Relaxed structures from a DFT study of an O vacancy holding one H in amorphous Ga-Zn oxide (Ga:Zn = 5:1)

They can include metastable forms and reference structures, such as a clean host or a free molecule. Learned potentials proposed many of the starting structures, and made any amorphous part.

A periodic cell (Ga60HO101Zn12, charge +1), relaxed in r2SCAN:
174
Lattice="12.8936 0 0 0 12.8936 0 0 0 12.8936" pbc="T T T"
O 9.268 1.069 0.014
O 5.842 0.223 0.061
O 11.883 2.593 0.066
O 2.078 2.989 0.065
Ga 7.431 1.209 0.199
Zn 7.158 7.561 0.239
O 3.671 11.672 0.181
O 1.027 0.029 0.329
O 0.436 5.05 0.263
O 0.182 7.589 0.455
Ga 5.305 5.016 0.598
O 3.554 5.621 0.554
O 3.476 8.73 0.609
Ga 12.252 9.393 0.62
Zn 10.091 12.372 0.893
Ga 2.137 4.587 0.971
O 7.839 9.266 1.108
O 11.58 11.148 1.102
Zn 2.144 1.41 1.179
O 10.65 8.457 1.215
O 8.539 4.024 1.324
O 6.022 6.587 1.344
O 10.99 5.959 1.356
Ga 4.708 12.473 1.415
O 0.94 10.098 1.512
Ga 0.311 11.838 1.667
O 5.545 3.695 1.754
Ga 12.828 6.31 1.817
Ga 12.017 2.294 1.872
O 7.3 1.422 2.044
Ga 2.542 9.348 2.038
O 8.662 11.814 2.13
O 11.142 0.723 2.254
Ga 7.185 3.267 2.337
Ga 9.921 4.748 2.253
O 3.539 0.706 2.36
O 0.901 2.285 2.509
O 1.421 5.294 2.545
Ga 8.51 10.049 2.651
O 11.257 3.638 2.871
Ga 10.483 7.526 2.934
O 5.655 12.117 3.01
Ga 5.742 6.767 3.075
Ga 7.489 12.801 3.095
O 2.017 8.016 3.205
O 3.505 10.42 3.203
O 12.271 7.246 3.447
O 0.546 12.541 3.424
O 9.478 6.013 3.536
Ga 2.535 6.309 3.581
O 4.252 5.815 3.71
O 9.638 8.986 3.664
Ga 11.576 0.171 3.924
O 6.014 8.412 3.858
Ga 4.347 0.34 3.984
Zn 5.284 10.202 3.976
Ga 1.091 1.37 4.094
O 7.627 3.395 4.098
O 7.873 10.637 4.352
H 9.751 1.494 4.478
O 6.64 5.954 4.511
Ga 0.648 8.033 4.626
Zn 11.868 3.518 4.663
O 0.641 9.919 4.737
O 7.274 0.43 4.831
O 4.862 1.911 4.786
Zn 2.475 10.649 4.834
O 12.315 1.589 4.923
Zn 8.442 5.077 4.964
O 10.991 11.871 5.125
Ga 6.647 2.279 5.21
O 1.712 6.534 5.207
O 3.568 12.278 5.324
Ga 4.906 5.315 5.431
Ga 6.628 7.631 5.449
Ga 9.117 9.526 5.435
O 2.055 1.869 5.597
Ga 12.104 10.507 5.699
Ga 9.528 2.195 5.838
O 10.226 3.929 5.83
O 5.833 10.473 5.877
Ga 7.257 11.737 5.936
O 3.206 4.458 6.003
O 12.823 4.379 6.104
O 10.872 9.187 6.121
Ga 3.812 2.713 6.183
O 8.209 8.042 6.177
O 5.618 3.81 6.308
Ga 1.554 5.199 6.444
O 5.12 6.95 6.352
O 3.132 9.605 6.466
O 7.843 2.57 6.581
O 0.413 8.103 6.662
O 8.703 10.839 6.799
O 7.962 5.444 6.891
Ga 11.289 4.83 7.069
Ga 3.737 12.73 7.124
Zn 11.113 12.749 7.05
Ga 1.175 1.482 7.236
O 10.7 6.573 7.17
O 9.756 1.109 7.335
Ga 4.763 9.984 7.269
O 6.837 0.03 7.38
O 12.332 11.263 7.376
Ga 11.642 8.15 7.476
Ga 1.974 8.627 7.487
O 4.079 1.572 7.597
O 1.935 12.681 7.585
Ga 6.857 4.227 7.714
Ga 8.888 6.823 7.714
O 12.406 1.153 7.949
Ga 8.061 1.331 8.079
O 1.15 5.389 8.228
Ga 4.795 7.018 8.174
O 4.606 11.556 8.227
O 2.958 7.258 8.255
O 1.79 2.736 8.445
O 5.442 8.717 8.47
Ga 8.627 10.143 8.486
Ga 0.867 11.495 8.483
O 11.504 4.297 8.833
O 5.708 5.504 8.767
O 8.944 8.377 8.768
O 1.536 9.822 8.859
O 7.24 2.886 8.956
Ga 6.302 12.225 9.023
Ga 0.455 3.85 9.184
O 11.961 8.593 9.192
O 8.979 5.879 9.44
O 7.077 10.588 9.361
Zn 3.326 1.894 9.522
Ga 2.086 6.214 9.606
O 10.016 10.898 9.56
O 8.058 0.321 9.678
Ga 12.319 0.94 9.78
O 5.509 0.604 10.098
O 0.433 12.308 10.12
Ga 10.425 5.05 10.194
O 4.652 3.123 10.278
Ga 5.801 9.387 10.265
Ga 6.285 2.253 10.406
Ga 5.022 4.892 10.411
Ga 10.918 9.463 10.38
O 0.045 2.488 10.501
Zn 8.479 7.395 10.545
O 3.535 5.866 10.625
Ga 0.928 9.269 10.557
Ga 9.386 12.367 10.577
O 10.728 0.784 10.674
O 0.865 4.87 10.727
O 1.335 7.482 10.783
O 3.002 0.503 10.969
O 4.349 8.491 11.051
O 5.077 10.91 11.074
O 9.75 3.759 11.31
O 11.282 6.305 11.352
O 7.151 8.675 11.406
O 2.056 10.459 11.441
Ga 4.638 12.64 11.526
O 9.767 8.668 11.58
O 12.324 9.687 11.592
Ga 1.673 12.267 11.609
O 6.136 5.197 11.849
Ga 0.185 6.401 11.815
Ga 10.357 2.165 11.934
O 7.146 2.61 11.963
Ga 0.475 3.403 12.057
Ga 3.741 9.962 12.112
O 8.956 11.492 12.128
Zn 3.59 7.162 12.207
Zn 8.08 4.446 12.258
Ga 8.423 9.797 12.32
O 8.617 6.423 12.455
Ga 10.31 7.103 12.806

A periodic cell (Ga60HO101Zn12, charge +1), relaxed in HSE06:
174
Lattice="12.8936 0 0 0 12.8936 0 0 0 12.8936" pbc="T T T"
O 9.269 1.068 0.001
O 5.853 0.234 0.053
O 11.884 2.59 0.072
O 2.064 2.998 0.074
Ga 7.438 1.22 0.189
O 0.438 5.059 0.249
O 3.698 11.677 0.183
O 1.049 0.02 0.334
Zn 7.172 7.57 0.257
O 0.178 7.591 0.443
O 3.563 5.613 0.54
Ga 5.313 5.021 0.597
O 3.471 8.743 0.617
Ga 12.254 9.396 0.616
Zn 10.085 12.37 0.895
Ga 2.136 4.604 0.953
O 7.859 9.273 1.11
O 11.591 11.152 1.088
Zn 2.138 1.42 1.192
O 10.663 8.45 1.215
O 8.542 4.031 1.331
O 6.015 6.596 1.347
O 10.996 5.96 1.355
Ga 4.722 12.5 1.406
O 0.938 10.094 1.517
Ga 0.316 11.834 1.661
O 5.56 3.708 1.755
Ga 12.828 6.324 1.807
Ga 12.012 2.293 1.877
O 7.305 1.425 2.031
Ga 2.539 9.349 2.048
Ga 9.928 4.753 2.25
O 8.668 11.814 2.152
O 11.137 0.726 2.253
Ga 7.192 3.266 2.336
O 3.552 0.715 2.357
O 0.891 2.281 2.522
O 1.423 5.314 2.521
Ga 8.514 10.05 2.659
O 11.25 3.636 2.868
Ga 10.487 7.528 2.934
O 5.654 12.125 2.999
Ga 5.727 6.759 3.077
Ga 7.484 12.809 3.085
O 2.015 8.018 3.215
O 3.504 10.404 3.22
O 12.272 7.253 3.439
O 0.536 12.547 3.413
O 9.483 6.015 3.528
Ga 2.521 6.31 3.584
O 4.237 5.822 3.717
O 9.642 8.985 3.662
Ga 11.574 0.166 3.913
O 6.001 8.392 3.869
Ga 4.345 0.33 3.981
Zn 5.288 10.189 3.978
Ga 1.073 1.368 4.103
O 7.618 3.385 4.097
O 7.861 10.61 4.353
H 9.736 1.504 4.473
O 6.625 5.939 4.505
Ga 0.643 8.035 4.626
Zn 11.852 3.514 4.667
O 7.272 0.418 4.823
O 4.863 1.896 4.79
O 0.633 9.916 4.756
O 12.297 1.586 4.913
Zn 2.478 10.636 4.85
Zn 8.434 5.075 4.959
O 11.003 11.879 5.126
Ga 6.645 2.264 5.204
O 1.692 6.524 5.2
O 3.557 12.286 5.321
Ga 4.894 5.308 5.43
Ga 6.624 7.605 5.446
Ga 9.106 9.504 5.435
O 2.038 1.86 5.604
Ga 12.096 10.507 5.71
Ga 9.515 2.203 5.839
O 10.222 3.929 5.837
O 5.818 10.486 5.879
Ga 7.257 11.726 5.931
O 3.195 4.445 5.987
O 12.814 4.388 6.102
O 10.867 9.187 6.121
Ga 3.809 2.706 6.171
O 8.204 8.021 6.163
O 5.604 3.807 6.306
Ga 1.548 5.191 6.437
O 5.122 6.935 6.356
O 3.127 9.611 6.494
O 7.83 2.562 6.575
O 0.413 8.1 6.665
O 8.685 10.811 6.795
O 7.952 5.438 6.894
Zn 11.133 12.78 7.027
Ga 11.286 4.83 7.068
Ga 3.731 12.727 7.119
O 10.69 6.567 7.166
O 9.761 1.127 7.333
Ga 1.195 1.475 7.258
Ga 4.765 9.989 7.277
O 6.855 0.024 7.376
O 12.332 11.272 7.377
Ga 11.637 8.14 7.463
Ga 1.964 8.632 7.503
O 4.054 1.57 7.586
O 1.937 12.671 7.595
Ga 6.842 4.223 7.708
Ga 8.883 6.809 7.719
O 12.423 1.147 7.96
Ga 8.068 1.329 8.075
O 1.177 5.373 8.226
Ga 4.79 7.021 8.174
O 4.615 11.567 8.218
O 2.955 7.267 8.261
O 1.783 2.724 8.472
O 5.427 8.719 8.478
Ga 8.617 10.133 8.487
Ga 0.856 11.499 8.491
O 11.514 4.312 8.831
O 5.699 5.506 8.765
O 8.89 8.363 8.762
O 7.24 2.883 8.943
O 1.504 9.822 8.87
Ga 6.309 12.23 9.014
Ga 0.458 3.856 9.189
O 11.924 8.571 9.177
O 8.99 5.877 9.443
O 7.068 10.591 9.351
Zn 3.336 1.904 9.529
Ga 2.089 6.214 9.608
O 10.002 10.881 9.565
O 8.071 0.317 9.669
Ga 12.326 0.948 9.789
O 5.528 0.605 10.098
O 0.45 12.326 10.127
Ga 10.429 5.045 10.193
O 4.666 3.13 10.273
Ga 5.808 9.393 10.272
Ga 6.293 2.258 10.397
Ga 5.024 4.898 10.412
Ga 10.926 9.46 10.376
O 0.021 2.505 10.508
Zn 8.486 7.398 10.548
O 3.543 5.878 10.618
Ga 0.952 9.276 10.58
Ga 9.39 12.362 10.573
O 10.734 0.775 10.674
O 0.872 4.876 10.724
O 1.325 7.483 10.774
O 3.021 0.505 10.977
O 4.368 8.504 11.075
O 5.08 10.914 11.073
O 9.764 3.753 11.308
O 11.281 6.298 11.355
O 7.16 8.689 11.412
O 2.074 10.469 11.447
Ga 4.655 12.64 11.522
O 9.778 8.67 11.581
O 12.333 9.686 11.582
Ga 1.693 12.275 11.611
O 6.136 5.191 11.849
Ga 0.181 6.405 11.805
Ga 10.367 2.159 11.93
O 7.153 2.611 11.95
Ga 0.469 3.409 12.062
Ga 3.756 9.971 12.125
O 8.965 11.488 12.123
Zn 3.604 7.17 12.214
Zn 8.092 4.446 12.258
Ga 8.435 9.796 12.319
O 8.623 6.432 12.459
Ga 10.316 7.102 12.805

A periodic cell (Ga60HO101Zn12, net moment 1 μB), relaxed in r2SCAN:
174
Lattice="12.8936 0 0 0 12.8936 0 0 0 12.8936" pbc="T T T"
O 5.916 0.117 0.029
O 9.325 1.072 0.13
O 11.913 2.582 0.094
O 2.075 2.936 0.106
Ga 7.464 1.145 0.24
Zn 7.174 7.53 0.227
O 3.731 11.607 0.178
O 0.478 5.035 0.262
O 1.006 0.003 0.364
O 0.202 7.578 0.454
Ga 5.318 5.012 0.631
O 3.56 5.579 0.564
O 3.393 8.698 0.557
Ga 12.267 9.383 0.629
Zn 10.084 12.284 0.843
Ga 2.152 4.537 1.003
O 7.841 9.226 1.105
O 11.529 11.076 1.073
Zn 2.185 1.33 1.239
O 10.667 8.387 1.237
O 8.543 4.004 1.337
O 11.044 5.873 1.343
O 5.997 6.62 1.342
Ga 4.8 12.374 1.417
O 0.879 10.143 1.557
O 5.571 3.73 1.823
Ga 12.854 6.315 1.825
Ga 0.17 11.925 1.777
Ga 12.14 2.226 1.879
Ga 2.487 9.356 1.984
O 8.608 11.77 2.041
O 7.263 1.393 2.072
O 11.607 0.481 2.24
Ga 9.96 4.687 2.247
O 3.717 0.738 2.267
Ga 7.205 3.236 2.367
O 0.974 2.268 2.575
O 1.434 5.287 2.562
Ga 8.48 10.034 2.652
O 11.185 3.458 2.879
Ga 10.488 7.508 2.961
O 5.723 12.074 3.031
Ga 5.764 6.804 3.083
O 3.503 10.436 3.088
O 2.002 8.016 3.167
Ga 7.588 12.793 3.166
O 1.06 12.427 3.444
O 9.529 5.964 3.529
O 12.281 7.239 3.459
Ga 2.553 6.328 3.573
H 9.37 0.845 3.681
O 4.275 5.849 3.718
O 9.578 8.941 3.666
Ga 4.447 0.392 3.926
O 6.032 8.451 3.873
Ga 10.866 0.48 3.982
Zn 5.151 10.2 4.044
Ga 0.974 1.243 4.129
O 7.676 3.374 4.128
O 7.981 10.75 4.366
Zn 2.208 11.077 4.399
O 6.676 5.976 4.501
Ga 0.674 8.068 4.62
Zn 11.835 3.517 4.681
O 0.607 9.94 4.701
O 12.172 1.565 4.844
O 4.861 1.978 4.759
O 7.185 0.45 4.883
Zn 8.464 5.077 4.976
O 10.989 11.952 5.131
O 1.754 6.568 5.207
O 3.616 12.312 5.238
Ga 6.653 2.313 5.259
Ga 4.929 5.311 5.427
Ga 9.134 9.568 5.441
Ga 6.649 7.648 5.459
O 1.955 1.875 5.616
Ga 12.098 10.592 5.645
O 10.216 4.036 5.88
O 5.876 10.447 5.878
Ga 9.588 2.266 6.027
O 3.213 4.451 5.979
Ga 7.249 11.753 5.968
Ga 3.746 2.685 6.135
O 12.824 4.432 6.065
O 10.892 9.239 6.087
O 8.229 8.075 6.186
O 5.642 3.827 6.319
Ga 1.57 5.216 6.419
O 5.15 6.939 6.358
O 3.17 9.595 6.426
O 7.843 2.586 6.658
O 0.435 8.113 6.651
O 8.702 10.857 6.828
O 7.952 5.478 6.91
Ga 3.73 12.699 7.05
Zn 11.115 12.796 7.021
Ga 11.339 4.917 7.082
O 10.724 6.645 7.19
Ga 4.757 9.961 7.246
Ga 1.209 1.468 7.29
O 6.85 0.025 7.439
Ga 2.021 8.648 7.439
O 12.328 11.281 7.359
O 9.768 1.141 7.535
O 4.052 1.55 7.547
Ga 11.671 8.231 7.455
O 1.943 12.652 7.568
Ga 6.864 4.24 7.741
Ga 8.905 6.841 7.722
O 12.414 1.172 7.953
Ga 8.026 1.339 8.162
O 1.175 5.358 8.213
Ga 4.807 7.016 8.177
O 2.969 7.252 8.248
O 4.604 11.553 8.179
O 1.817 2.706 8.511
O 5.468 8.71 8.466
Ga 8.616 10.144 8.499
Ga 0.864 11.478 8.47
O 11.53 4.32 8.83
O 5.708 5.504 8.794
O 8.934 8.381 8.792
O 1.546 9.812 8.841
O 7.221 2.91 9.016
Ga 6.238 12.205 9.047
Ga 0.47 3.834 9.196
O 11.966 8.644 9.185
O 9.009 5.873 9.446
O 7.081 10.599 9.385
Zn 3.375 1.842 9.538
Ga 2.098 6.207 9.59
O 10.007 10.901 9.569
O 7.993 0.358 9.783
Ga 12.298 0.93 9.782
O 5.437 0.617 10.088
O 0.423 12.303 10.109
Ga 10.44 5.026 10.208
O 4.654 3.11 10.328
Ga 5.813 9.369 10.258
Ga 5.024 4.88 10.434
Ga 10.912 9.47 10.399
Ga 6.285 2.228 10.461
O 12.889 2.489 10.513
Ga 0.908 9.256 10.525
O 3.534 5.856 10.634
Zn 8.504 7.38 10.558
Ga 9.364 12.364 10.567
O 10.721 0.759 10.713
O 0.892 4.85 10.727
O 1.325 7.469 10.758
O 2.978 0.478 11.012
O 5.015 10.904 10.968
O 4.386 8.457 11.066
O 9.767 3.729 11.325
O 11.303 6.284 11.36
O 7.163 8.662 11.404
O 2.034 10.447 11.43
Ga 4.621 12.61 11.543
O 9.777 8.655 11.601
O 12.326 9.668 11.594
Ga 1.631 12.25 11.642
Ga 0.212 6.38 11.819
O 6.148 5.167 11.875
Ga 10.384 2.144 11.979
O 7.167 2.559 12.012
Ga 0.505 3.379 12.067
Ga 3.721 9.934 12.071
O 8.931 11.486 12.116
Zn 3.579 7.132 12.216
Zn 8.088 4.405 12.279
Ga 8.425 9.782 12.329
O 8.636 6.39 12.459
Ga 10.334 7.053 12.827

A periodic cell (Ga60HO101Zn12, net moment 1 μB), relaxed in HSE06:
174
Lattice="12.8936 0 0 0 12.8936 0 0 0 12.8936" pbc="T T T"
O 5.927 0.135 0.02
O 9.326 1.073 0.108
O 11.916 2.581 0.097
O 2.066 2.95 0.109
Ga 7.472 1.162 0.222
O 0.48 5.044 0.249
O 3.758 11.614 0.179
Zn 7.187 7.545 0.252
O 0.2 7.582 0.445
O 1.027 12.892 0.362
Ga 5.327 5.017 0.629
O 3.571 5.575 0.554
O 3.387 8.709 0.565
Ga 12.268 9.389 0.625
Zn 10.08 12.286 0.845
Ga 2.152 4.556 0.985
O 7.862 9.241 1.112
O 11.542 11.085 1.052
Zn 2.181 1.343 1.244
O 10.681 8.384 1.236
O 8.55 4.009 1.342
O 11.048 5.88 1.345
O 5.998 6.622 1.351
Ga 4.814 12.409 1.405
O 0.875 10.14 1.562
O 5.587 3.739 1.817
Ga 12.854 6.328 1.819
Ga 0.175 11.928 1.764
Ga 12.138 2.227 1.882
Ga 2.481 9.354 1.992
O 7.277 1.399 2.054
O 8.633 11.773 2.082
O 11.61 0.483 2.234
Ga 9.969 4.691 2.244
O 3.723 0.749 2.265
Ga 7.213 3.238 2.364
O 1.437 5.305 2.539
O 0.969 2.268 2.579
Ga 8.493 10.035 2.665
O 11.191 3.467 2.873
Ga 10.494 7.505 2.96
O 5.719 12.087 3.019
Ga 5.746 6.791 3.088
O 3.492 10.424 3.105
Ga 7.57 12.803 3.147
O 2.001 8.017 3.18
O 1.055 12.436 3.432
O 9.533 5.963 3.523
O 12.285 7.243 3.453
Ga 2.539 6.327 3.579
H 9.386 0.898 3.681
O 4.258 5.848 3.727
O 9.589 8.934 3.666
Ga 4.435 0.382 3.923
O 6.006 8.425 3.891
Ga 10.868 0.478 3.97
Ga 0.966 1.244 4.128
O 7.666 3.364 4.124
Zn 5.136 10.178 4.056
O 7.965 10.702 4.374
Zn 2.187 11.083 4.389
O 6.66 5.958 4.499
Ga 0.67 8.071 4.622
Zn 11.821 3.51 4.688
O 0.59 9.939 4.716
O 12.169 1.565 4.832
O 4.868 1.955 4.767
O 7.207 0.434 4.872
Zn 8.457 5.072 4.973
O 10.995 11.964 5.13
O 1.733 6.556 5.204
O 3.6 12.316 5.234
Ga 6.657 2.293 5.252
Ga 4.916 5.3 5.429
Ga 9.119 9.538 5.445
Ga 6.641 7.618 5.46
O 1.948 1.865 5.618
Ga 12.08 10.591 5.655
O 10.213 4.036 5.887
O 5.856 10.463 5.883
Ga 9.579 2.271 6.028
O 3.203 4.435 5.967
Ga 7.253 11.737 5.96
Ga 3.746 2.675 6.125
O 12.816 4.436 6.069
O 10.882 9.238 6.092
O 8.219 8.047 6.176
O 5.629 3.818 6.317
Ga 1.566 5.204 6.416
O 5.148 6.918 6.366
O 3.171 9.59 6.461
O 7.832 2.576 6.649
O 0.435 8.113 6.653
O 8.684 10.825 6.827
O 7.944 5.467 6.917
Ga 3.718 12.691 7.045
Zn 11.13 12.827 7.001
Ga 11.335 4.916 7.082
O 10.714 6.638 7.189
Ga 1.224 1.461 7.3
Ga 4.759 9.963 7.26
O 6.868 0.019 7.43
Ga 11.666 8.22 7.445
O 12.322 11.29 7.359
O 9.774 1.16 7.538
O 4.026 1.542 7.538
Ga 2.011 8.65 7.457
O 1.939 12.641 7.572
Ga 6.847 4.234 7.734
Ga 8.899 6.827 7.73
O 12.43 1.168 7.96
Ga 8.034 1.334 8.157
O 1.201 5.342 8.213
Ga 4.799 7.017 8.18
O 4.61 11.563 8.172
O 2.965 7.258 8.26
O 1.807 2.694 8.53
O 5.456 8.708 8.479
Ga 8.606 10.133 8.503
Ga 0.849 11.482 8.473
O 11.54 4.335 8.829
O 5.697 5.502 8.793
O 8.88 8.366 8.789
O 1.512 9.813 8.85
O 7.219 2.904 9
Ga 6.245 12.211 9.033
Ga 0.474 3.838 9.2
O 11.93 8.624 9.172
O 7.071 10.602 9.378
Zn 3.379 1.851 9.542
O 9.02 5.873 9.452
Ga 2.099 6.205 9.595
O 9.991 10.885 9.578
O 8.007 0.352 9.772
Ga 12.306 0.939 9.786
O 5.458 0.616 10.087
O 0.438 12.32 10.112
Ga 10.446 5.025 10.207
O 4.665 3.115 10.32
Ga 5.819 9.375 10.266
Ga 6.291 2.232 10.448
Ga 5.024 4.884 10.436
Ga 10.919 9.467 10.395
O 12.874 2.503 10.519
Ga 0.93 9.262 10.547
O 3.539 5.864 10.631
Zn 8.509 7.386 10.564
Ga 9.368 12.362 10.567
O 10.729 0.754 10.709
O 0.895 4.856 10.724
O 1.316 7.469 10.751
O 2.997 0.479 11.015
O 5.016 10.905 10.969
O 4.404 8.469 11.091
O 9.782 3.728 11.324
O 11.301 6.28 11.364
O 7.17 8.678 11.415
O 2.051 10.456 11.435
Ga 4.637 12.609 11.536
O 9.786 8.66 11.602
O 12.335 9.666 11.584
Ga 1.649 12.258 11.638
Ga 0.206 6.385 11.813
O 6.146 5.162 11.874
Ga 10.397 2.142 11.971
O 7.173 2.565 11.994
Ga 0.5 3.386 12.069
Ga 3.734 9.943 12.085
O 8.937 11.485 12.116
Zn 3.591 7.14 12.223
Zn 8.101 4.409 12.278
Ga 8.437 9.784 12.329
O 8.64 6.403 12.467
Ga 10.339 7.056 12.828

A periodic cell (Ga60HO101Zn12, charge -1), relaxed in r2SCAN:
174
Lattice="12.8936 0 0 0 12.8936 0 0 0 12.8936" pbc="T T T"
O 5.901 0.177 0.032
O 9.361 1.058 0.108
O 11.944 2.54 0.127
O 2.116 2.923 0.14
Ga 7.492 1.135 0.166
O 3.715 11.665 0.172
O 0.503 5.013 0.301
O 1.042 0.015 0.415
Zn 7.248 7.572 0.375
O 0.259 7.568 0.472
Ga 5.371 4.987 0.613
O 3.616 5.584 0.575
O 3.435 8.715 0.603
Ga 12.283 9.407 0.634
Ga 2.206 4.533 1.011
Zn 10.094 12.38 1.027
O 11.564 11.147 1.051
O 10.728 8.417 1.2
O 7.977 9.271 1.172
Zn 2.235 1.324 1.307
O 8.607 4 1.308
O 11.064 5.922 1.373
O 6.118 6.509 1.419
Ga 4.824 12.317 1.456
O 5.612 3.561 1.626
O 0.875 10.126 1.587
Ga 0.018 6.29 1.832
Ga 0.201 11.911 1.814
Ga 12.116 2.226 1.93
O 7.466 1.372 2.001
Ga 2.5 9.367 2.012
O 3.801 0.724 2.308
Ga 7.246 3.196 2.284
Ga 9.973 4.721 2.269
O 11.44 0.56 2.378
O 8.851 11.852 2.464
O 0.966 2.231 2.603
O 1.498 5.274 2.567
Ga 8.628 10.04 2.741
O 5.998 11.636 2.684
O 11.263 3.554 2.889
Ga 10.587 7.499 2.919
Ga 5.76 6.71 3.148
O 3.452 10.54 3.057
O 2.079 8.018 3.196
Ga 7.391 12.815 3.193
O 9.526 6.026 3.519
O 12.361 7.208 3.452
O 1.048 12.435 3.463
Ga 2.597 6.314 3.593
O 9.931 9.028 3.664
O 4.279 5.718 3.777
O 5.7 8.395 3.808
Zn 5.202 10.22 3.799
Ga 4.385 0.818 4.04
O 7.54 3.579 4.034
Ga 10.741 0.606 4.142
Ga 0.945 1.239 4.178
O 6.21 0.896 4.313
O 7.825 10.049 4.419
Zn 2.248 11.132 4.443
Ga 0.718 8.076 4.62
O 4.406 2.552 4.706
Zn 11.89 3.511 4.707
O 6.653 6.148 4.653
O 0.645 9.934 4.761
H 8.033 12.469 4.847
O 12.219 1.575 4.959
Zn 8.388 5.21 4.966
Ga 6.343 2.625 5.113
O 11.005 11.939 5.123
O 1.744 6.561 5.188
O 3.642 12.464 5.215
Ga 6.512 8.058 5.465
Ga 9.255 9.271 5.458
Ga 9.415 2.099 5.581
Ga 4.915 5.461 5.556
O 1.863 1.936 5.698
Ga 12.086 10.57 5.659
O 10.188 3.852 5.771
O 5.926 10.074 5.936
Ga 7.372 11.402 5.89
O 12.779 4.469 6.132
O 10.998 9.125 6.139
O 8.216 7.899 6.196
O 7.721 2.329 6.318
Ga 3.507 2.848 6.28
O 3.194 4.653 6.317
O 5.678 3.983 6.382
O 5.108 7.109 6.427
Ga 1.475 5.346 6.516
O 3.092 9.688 6.488
O 0.484 8.014 6.702
O 8.804 10.626 6.812
O 8.135 5.304 6.968
Ga 3.74 12.77 7.039
Zn 11.136 12.801 7.004
Ga 11.177 4.754 7.066
O 9.754 1.15 7.223
O 10.701 6.541 7.229
O 6.899 12.7 7.244
Ga 1.129 1.47 7.338
Ga 4.699 9.95 7.298
O 12.354 11.29 7.367
Ga 11.721 8.08 7.494
Ga 2.006 8.663 7.494
O 4.065 1.619 7.552
O 1.957 12.691 7.614
Ga 6.873 4.287 7.782
Ga 8.882 6.794 7.754
Ga 8.035 1.241 7.865
O 12.375 1.148 8.035
O 4.625 11.589 8.133
Ga 4.803 7.053 8.242
O 1.079 5.435 8.31
O 2.962 7.274 8.307
O 1.795 2.743 8.51
Ga 8.644 10.083 8.531
Ga 0.875 11.494 8.497
O 5.417 8.751 8.563
O 7.276 2.811 8.819
O 11.483 4.259 8.845
O 5.773 5.562 8.831
O 8.888 8.317 8.845
O 1.526 9.82 8.895
Ga 6.317 12.18 8.948
Ga 0.436 3.851 9.226
O 11.965 8.556 9.213
O 7.11 10.576 9.408
Zn 3.396 1.856 9.522
O 8.972 5.843 9.521
O 8.059 0.305 9.558
Ga 2.111 6.207 9.634
O 10.016 10.869 9.607
Ga 12.314 0.903 9.853
O 5.518 0.565 10.035
O 4.761 3.092 10.232
Ga 10.446 5.029 10.22
O 0.467 12.3 10.163
Ga 6.392 2.177 10.318
Ga 5.833 9.379 10.324
Ga 5.067 4.863 10.438
Ga 10.939 9.436 10.401
O 0.014 2.477 10.551
O 3.565 5.822 10.644
Zn 8.467 7.369 10.618
Ga 0.953 9.254 10.586
Ga 9.337 12.36 10.559
O 10.702 0.753 10.703
O 0.898 4.829 10.778
O 1.375 7.466 10.823
O 3.026 0.499 10.995
O 5.03 10.903 11.019
O 4.388 8.461 11.11
O 9.827 3.744 11.373
O 11.329 6.291 11.369
O 7.159 8.676 11.502
O 2.056 10.45 11.484
Ga 4.676 12.639 11.534
O 9.78 8.674 11.607
O 12.344 9.653 11.605
Ga 1.703 12.267 11.694
O 7.278 2.514 11.867
O 6.201 5.155 11.86
Ga 0.233 6.368 11.853
Ga 10.416 2.138 11.988
Ga 0.529 3.352 12.11
Ga 3.747 9.955 12.122
O 8.829 11.551 12.137
Zn 3.597 7.139 12.24
Zn 8.127 4.406 12.265
Ga 8.452 9.814 12.355
O 8.657 6.414 12.508
Ga 10.362 7.076 12.82
